Relaxed structures: I4/mcm CuAl2(110) on P-6m2 InSe(0001)

3 cells of CuAl2(110) on 4 of InSe(0001), with [1-1-3] along [11-20]; the film is strained by −3.0% and −5.0% in the plane and +3.3% along its normal. The learned potential PET-MAD placed the film on the substrate, for up to three pairs of terminations. DFT then relaxed up to 6 Å on each side of the interface, with the rest of the substrate held and the rest of the film rigid, and the same atoms of each slab alone.

The interface (36 Al, 18 Cu, 32 In and 32 Se atoms), relaxed in r2SCAN+rVV10:
118
Lattice="8.0519 0 0 -4.026 6.9732 0 0 0 60.48" pbc="T T F"
Se 0.005 0.007 7.84
Se 4.031 0.007 7.84
Se -2.008 3.493 7.84
Se 2.018 3.493 7.84
In 0.005 2.331 9.111
In 4.031 2.331 9.111
In -2.008 5.817 9.111
In 2.018 5.817 9.111
In 0 2.324 11.901
In 4.026 2.324 11.901
In -2.013 5.811 11.901
In 2.013 5.811 11.901
Se 0 0 13.168
Se 4.026 0 13.168
Se -2.013 3.487 13.168
Se 2.013 3.487 13.168
Se 2.013 1.162 16.29
Se 6.039 1.162 16.29
Se 0 4.649 16.29
Se 4.026 4.649 16.29
In 0 0 17.558
In 4.026 0 17.558
In -2.013 3.487 17.558
In 2.013 3.487 17.558
In 0 0 20.346
In 4.026 0 20.346
In -2.013 3.487 20.346
In 2.013 3.487 20.346
Se 2.013 1.162 21.614
Se 6.039 1.162 21.614
Se 0 4.649 21.614
Se 4.026 4.649 21.614
Se 0 0 24.736
Se 4.026 0 24.736
Se -2.013 3.487 24.736
Se 2.013 3.487 24.736
In 0 2.324 26.003
In 4.026 2.324 26.003
In -2.013 5.811 26.003
In 2.013 5.811 26.003
In 0 2.324 28.791
In 4.026 2.324 28.791
In -2.013 5.811 28.791
In 2.013 5.811 28.791
Se 0 0 30.059
Se 4.026 0 30.059
Se -2.013 3.487 30.059
Se 2.013 3.487 30.059
Se 2.013 1.162 33.181
Se 6.039 1.162 33.181
Se 0 4.649 33.181
Se 4.026 4.649 33.181
In 8.045 0.005 34.432
In 2.017 3.484 34.431
In 6.033 3.491 34.448
In 0.003 6.969 34.434
In -0.012 0.091 37.218
In 2.074 3.429 37.214
In 6.031 3.417 37.246
In -0.026 6.913 37.223
Se 0.043 4.518 38.54
Se 4.055 4.739 38.513
Se 2.04 1.138 38.551
Se 5.95 1.127 38.591
Al 4.355 5.653 41.032
Al 4.412 1.067 41.081
Al 0.314 3.417 41.059
Cu 0.337 1.051 41.726
Cu 2.349 2.231 41.739
Cu 0.327 5.732 41.831
Cu 2.372 6.839 41.812
Cu 4.38 3.356 41.851
Cu -1.685 4.55 41.857
Al 6.404 2.205 42.621
Al 2.346 4.53 42.591
Al -1.691 6.885 42.59
Al 1.003 2.22 43.959
Al 3.698 2.197 43.986
Al -0.313 4.515 43.989
Al 5.019 4.568 44.003
Al 1.006 6.886 43.988
Al 3.709 6.859 43.98
Al 6.383 2.214 45.334
Al 2.354 4.541 45.311
Al -1.681 6.868 45.324
Cu 0.339 1.055 46.196
Cu 2.351 2.221 46.185
Cu 4.366 3.377 46.19
Cu -1.673 4.541 46.19
Cu 0.339 5.706 46.184
Cu 2.353 6.859 46.193
Al 4.366 1.054 47.068
Al 0.34 3.379 47.068
Al 4.366 5.703 47.068
Al 1.693 1.029 48.386
Al 7.03 1.081 48.384
Al 3.004 3.406 48.384
Al 5.719 3.354 48.386
Al -1.022 5.73 48.384
Al 1.693 5.678 48.386
Al 4.356 1.055 49.758
Al 0.331 3.379 49.758
Al 4.357 5.703 49.758
Cu 0.333 1.055 50.542
Cu 2.346 2.218 50.544
Cu 4.359 3.38 50.542
Cu -1.68 4.542 50.544
Cu 0.333 5.704 50.542
Cu 2.345 6.866 50.544
Al 6.37 2.216 51.555
Al 2.344 4.54 51.555
Al -1.682 6.865 51.555
Al 1.001 2.218 52.751
Al 3.69 2.212 52.751
Al -0.336 4.537 52.751
Al 5.027 4.543 52.751
Al 1.001 6.867 52.751
Al 3.69 6.861 52.751

The strained slab of I4/mcm CuAl2(110) alone (36 Al and 18 Cu atoms), relaxed in r2SCAN+rVV10:
54
Lattice="8.0519 0 0 -4.026 6.9732 0 0 0 25.6" pbc="T T F"
Al 4.361 1.052 6.899
Al 0.335 3.377 6.899
Al 4.361 5.701 6.899
Cu 2.348 2.215 7.543
Cu -1.678 4.539 7.543
Cu 2.348 6.863 7.543
Cu 0.335 1.052 7.555
Cu 4.361 3.377 7.555
Cu 0.335 5.701 7.555
Al 6.374 2.215 8.399
Al 2.348 4.539 8.399
Al -1.678 6.864 8.399
Al 0.996 2.238 9.733
Al 3.703 2.192 9.733
Al -0.323 4.516 9.733
Al 5.022 4.562 9.733
Al 3.703 6.84 9.733
Al 0.996 6.887 9.733
Al 6.376 2.215 11.086
Al 2.35 4.54 11.086
Al -1.676 6.864 11.086
Cu 0.337 1.053 11.952
Cu 2.35 2.215 11.95
Cu 4.363 3.378 11.952
Cu -1.676 4.539 11.95
Cu 0.337 5.702 11.952
Cu 2.35 6.864 11.95
Al 4.364 1.053 12.835
Al 0.338 3.378 12.835
Al 4.364 5.702 12.835
Al 1.691 1.028 14.154
Al 7.028 1.08 14.152
Al 3.002 3.405 14.152
Al 5.717 3.352 14.154
Al -1.024 5.729 14.152
Al 1.691 5.677 14.154
Al 4.355 1.054 15.526
Al 0.329 3.378 15.526
Al 4.355 5.702 15.526
Cu 0.331 1.054 16.31
Cu 2.344 2.216 16.312
Cu 4.357 3.378 16.31
Cu -1.682 4.541 16.312
Cu 0.331 5.703 16.31
Cu 2.344 6.865 16.312
Al 6.368 2.215 17.323
Al 2.342 4.539 17.323
Al -1.684 6.863 17.323
Al 1 2.217 18.519
Al 3.688 2.211 18.519
Al -0.338 4.535 18.519
Al 5.025 4.542 18.519
Al 1 6.866 18.519
Al 3.688 6.86 18.519

The interface (36 Al, 18 Cu, 32 In and 32 Se atoms), relaxed in r2SCAN+rVV10:
118
Lattice="8.0519 0 0 -4.026 6.9732 0 0 0 60.48" pbc="T T F"
Se 0.005 0.007 7.794
Se 4.031 0.007 7.794
Se -2.008 3.493 7.794
Se 2.018 3.493 7.794
In 0.005 2.331 9.066
In 4.031 2.331 9.066
In -2.008 5.817 9.066
In 2.018 5.817 9.066
In 0 2.324 11.855
In 4.026 2.324 11.855
In -2.013 5.811 11.855
In 2.013 5.811 11.855
Se 0 0 13.123
Se 4.026 0 13.123
Se -2.013 3.487 13.123
Se 2.013 3.487 13.123
Se 2.013 1.162 16.245
Se 6.039 1.162 16.245
Se 0 4.649 16.245
Se 4.026 4.649 16.245
In 0 0 17.513
In 4.026 0 17.513
In -2.013 3.487 17.513
In 2.013 3.487 17.513
In 0 0 20.3
In 4.026 0 20.3
In -2.013 3.487 20.3
In 2.013 3.487 20.3
Se 2.013 1.162 21.568
Se 6.039 1.162 21.568
Se 0 4.649 21.568
Se 4.026 4.649 21.568
Se 0 0 24.69
Se 4.026 0 24.69
Se -2.013 3.487 24.69
Se 2.013 3.487 24.69
In 0 2.324 25.958
In 4.026 2.324 25.958
In -2.013 5.811 25.958
In 2.013 5.811 25.958
In 0 2.324 28.746
In 4.026 2.324 28.746
In -2.013 5.811 28.746
In 2.013 5.811 28.746
Se 0 0 30.013
Se 4.026 0 30.013
Se -2.013 3.487 30.013
Se 2.013 3.487 30.013
Se 2.013 1.162 33.135
Se 6.039 1.162 33.135
Se 0 4.649 33.135
Se 4.026 4.649 33.135
In 0 0.001 34.379
In 4.022 0.001 34.392
In 2.011 3.486 34.388
In 6.037 3.488 34.386
In -2.001 3.504 37.16
In 2.035 3.498 37.168
In -3.996 6.939 37.152
In 0.013 6.949 37.175
Se 6.065 1.156 38.408
Se 2.028 1.158 38.47
Se 0.018 4.642 38.52
Se 4.044 4.64 38.459
Al 1.379 4.653 41.345
Al 6.692 0.001 41.355
Al 5.374 2.312 41.362
Al 2.693 2.368 41.376
Al -1.398 4.634 41.356
Al -2.71 6.921 41.375
Al 4.043 0.013 42.434
Al -0.03 2.3 42.445
Al 4.019 4.643 42.525
Cu 2.007 1.155 43.494
Cu -0.007 4.644 43.493
Cu 4.016 2.329 43.594
Cu 6.029 3.491 43.59
Cu 2.009 5.795 43.585
Cu 4.021 6.957 43.597
Al 6.031 1.156 44.306
Al 1.977 3.466 44.322
Al -1.992 5.819 44.326
Al 3.375 1.131 45.734
Al 0.639 1.182 45.735
Al -0.648 3.457 45.737
Al 0.637 5.831 45.736
Al 4.665 3.51 45.757
Al 3.377 5.774 45.756
Al 6.034 1.156 47.078
Al 2.008 3.48 47.078
Al -2.018 5.805 47.078
Cu 2.008 1.156 47.926
Cu 4.021 2.319 47.927
Cu 6.034 3.481 47.926
Cu -0.005 4.643 47.927
Cu 2.008 5.805 47.926
Cu 4.021 6.967 47.927
Al -0.004 2.319 48.763
Al 4.021 4.644 48.763
Al -0.004 6.968 48.763
Al 6.695 0.006 50.096
Al 2.669 2.331 50.096
Al 5.369 2.303 50.094
Al 1.343 4.627 50.094
Al -1.357 4.655 50.096
Al -2.683 6.952 50.094
Al -0.01 2.312 51.453
Al 4.016 4.636 51.453
Al -0.01 6.961 51.453
Cu 2.004 1.151 52.259
Cu 4.017 2.312 52.258
Cu 6.03 3.475 52.259
Cu -0.009 4.636 52.258
Cu 2.004 5.799 52.259
Cu 4.017 6.961 52.258
Al 6.03 1.151 52.834
Al 2.004 3.475 52.834
Al -2.022 5.8 52.834

The strained slab of I4/mcm CuAl2(110) alone (36 Al and 18 Cu atoms), relaxed in r2SCAN+rVV10:
54
Lattice="8.0519 0 0 -4.026 6.9732 0 0 0 25.6" pbc="T T F"
Al 6.697 0.004 7.038
Al 2.671 2.329 7.037
Al 5.367 2.301 7.038
Al 1.341 4.626 7.038
Al -1.355 4.653 7.037
Al -2.685 6.95 7.038
Al -0.007 2.316 8.175
Al 4.019 4.64 8.174
Al -0.007 6.965 8.175
Cu 2.006 1.153 9.236
Cu 6.032 3.478 9.236
Cu 2.006 5.802 9.236
Cu 4.019 2.316 9.252
Cu -0.007 4.64 9.252
Cu 4.019 6.965 9.252
Al 6.032 1.153 10.004
Al 2.006 3.478 10.005
Al -2.02 5.802 10.005
Al 3.381 1.124 11.425
Al 0.635 1.183 11.426
Al -0.645 3.448 11.425
Al 4.661 3.508 11.426
Al 0.635 5.832 11.426
Al 3.381 5.773 11.426
Al 6.035 1.153 12.764
Al 2.009 3.478 12.764
Al -2.016 5.802 12.764
Cu 2.01 1.154 13.612
Cu 4.022 2.316 13.613
Cu 6.035 3.478 13.612
Cu -0.004 4.641 13.613
Cu 2.01 5.803 13.612
Cu 4.022 6.965 13.613
Al -0.003 2.317 14.449
Al 4.023 4.641 14.449
Al -0.003 6.966 14.449
Al 6.697 0.004 15.782
Al 2.671 2.328 15.782
Al 5.37 2.3 15.78
Al 1.344 4.625 15.78
Al -1.355 4.653 15.782
Al -2.682 6.949 15.78
Al -0.009 2.309 17.139
Al 4.017 4.634 17.139
Al -0.009 6.958 17.139
Cu 2.005 1.148 17.945
Cu 4.019 2.31 17.944
Cu 6.031 3.472 17.945
Cu -0.007 4.634 17.944
Cu 2.005 5.797 17.945
Cu 4.019 6.958 17.944
Al 6.032 1.148 18.52
Al 2.006 3.473 18.52
Al -2.02 5.797 18.52
